Relaxed structures: In0.9375Al0.0625As0.875Sb0.125/In0.375Al0.625As0.6875Sb0.3125 on GaSb(001)

Each layer is strained to the substrate's lattice, and an alloy is one quasirandom cell.

A superlattice of the two layers (Al16As37In32Sb11), relaxed in r2SCAN:
96
Lattice="8.6394 0 0 0 8.6394 0 0 0 35.7899" pbc="T T T"
In 8.603 4.384 0.78
In 4.296 8.53 0.85
In 0.006 8.59 0.75
In 4.342 4.465 0.887
As 2.136 4.37 2.334
As 2.124 8.597 2.325
As 6.498 8.596 2.275
As 6.493 4.372 2.387
In 6.469 2.114 3.778
In 2.164 2.152 3.8
In 2.15 6.495 3.906
In 6.481 6.538 3.888
As 4.331 2.037 5.331
As 8.622 2.144 5.298
As 8.623 6.505 5.39
As 4.329 6.6 5.422
In 4.394 4.286 6.741
Al 4.326 0.032 6.819
In 8.541 4.302 6.803
In 0.001 0.027 6.881
As 2.289 0.042 8.258
As 6.357 0.03 8.263
Sb 2.172 4.299 8.377
As 6.444 4.291 8.369
In 6.377 6.509 9.797
In 6.456 2.126 9.888
In 2.284 6.616 9.88
In 2.182 2.041 9.975
As 8.621 2.109 11.434
Sb 8.631 6.512 11.436
As 4.341 2.124 11.461
As 4.352 6.503 11.478
In 4.31 4.297 12.943
In 4.353 0.009 13.015
In 0.023 4.217 13.019
In 8.619 0.085 13.1
As 2.191 0.029 14.539
As 2.2 4.271 14.531
As 6.455 4.272 14.476
As 6.46 0.031 14.586
In 6.454 6.437 15.972
In 2.201 6.476 15.999
In 2.211 2.141 16.115
In 6.447 2.187 16.09
As 8.633 6.39 17.433
As 8.634 2.216 17.573
As 4.346 6.477 17.573
As 4.348 2.131 17.703
Al 0.002 4.359 18.811
Al 4.332 4.343 18.896
Al 4.427 8.58 18.973
In 8.56 8.562 18.966
Sb 2.134 4.435 20.372
Sb 6.517 4.418 20.379
Sb 2.255 8.522 20.49
As 6.391 8.497 20.488
In 6.528 2.085 21.91
In 2.079 2.193 21.994
Al 6.466 6.526 22.004
Al 2.168 6.442 22.098
As 4.338 6.373 23.392
As 8.619 6.495 23.351
As 8.604 2.138 23.514
Sb 4.33 2.246 23.586
In 8.618 4.357 24.949
Al 4.334 4.473 24.985
In 4.32 8.487 24.982
In 0.001 8.596 24.983
As 2.277 4.368 26.391
As 6.359 4.371 26.397
As 2.176 8.603 26.503
As 6.466 8.604 26.501
Al 2.304 2.175 27.694
Al 6.347 2.189 27.672
Al 2.196 6.468 27.772
Al 6.449 6.459 27.756
Sb 8.632 2.247 29.039
As 8.629 6.394 28.954
As 4.338 6.496 29.111
As 4.342 2.144 29.156
Al 4.33 4.351 30.426
Al 8.635 4.481 30.464
In 8.55 8.504 30.529
Al 4.412 8.601 30.515
Sb 6.477 4.444 31.977
Sb 2.164 4.466 31.964
Sb 2.241 8.537 32.049
As 6.382 8.508 32.038
In 6.541 2.086 33.475
In 2.048 2.205 33.559
Al 6.439 6.562 33.589
Al 2.18 6.478 33.685
As 8.612 6.491 34.915
As 4.331 6.486 34.979
Sb 4.32 2.188 35.123
As 8.594 2.166 35.111
